Relaxed crystal structures

CuGeAsS (P3m1), relaxed in r2SCAN+rVV10:
{"group": "P3m1", "cell": {"a": 3.808, "c": 6.319}, "sites": [["Cu", "1b", "1/3", "2/3", 0], ["As", "1b", "1/3", "2/3", 0.3743], ["Ge", "1c", "2/3", "1/3", 0.5474], ["S", "1c", "2/3", "1/3", 0.8994]]}

BaAu2GeSe4 (C2221), relaxed in r2SCAN+rVV10:
{"group": "C222_1", "cell": {"a": 6.775, "b": 11.383, "c": 11.201}, "sites": [["Ba", "4b", 0, 0.2761, 0.25], ["Au", "8c", 0.4739, 0.0925, 0.0908], ["Ge", "4a", 0.9736, 0, 0], ["Se", "8c", 0.1781, 0.1712, 0.9927], ["Se", "8c", 0.7767, 0.013, 0.1772]]}
